Relaxed surfaces of MgTeO4 (Cmmm)

Miller indices refer to the conventional cell with roughly a = 6.3 Å, b = 6.7 Å, c = 3.1 Å. A slab's termination, or an adsorbate's site, needn't be the most stable one. Unless it was free, the lattice is the bulk crystal's, which may come from another functional.

A (010) slab (7 Mg, 28 O and 7 Te atoms), relaxed in r2SCAN with the first 8 atoms held:
42
Lattice="3.0704 0 0 0 6.3443 0 0 0 37.4081" pbc="T T F"
O 0 0 16.555
O 0 3.172 17.43
Mg 0 0 18.704
O 1.535 1.318 18.704
Te 1.535 3.172 18.704
O 1.535 5.026 18.704
O 0 3.172 19.978
O 0 0 20.853
O 0 0 7.103
Te 1.535 0 8.335
O 1.535 1.878 8.357
O 1.535 4.466 8.357
Mg 0 3.172 8.562
O 0 0 9.658
O 0 3.172 10.618
Mg 0 0 11.805
O 1.535 1.322 11.866
Te 1.535 3.172 11.894
O 1.535 5.022 11.866
O 0 3.172 13.159
O 0 0 14.001
Te 1.535 0 15.276
O 1.535 1.854 15.282
Mg 0 3.172 15.299
O 1.535 4.49 15.282
Te 1.535 0 22.132
O 1.535 1.854 22.126
Mg 0 3.172 22.109
O 1.535 4.49 22.126
O 0 0 23.407
O 0 3.172 24.249
O 1.535 1.322 25.542
Te 1.535 3.172 25.514
O 1.535 5.022 25.542
Mg 0 0 25.603
O 0 3.172 26.79
O 0 0 27.75
Mg 0 3.172 28.846
Te 1.535 0 29.073
O 1.535 1.878 29.051
O 1.535 4.466 29.051
O 0 0 30.305
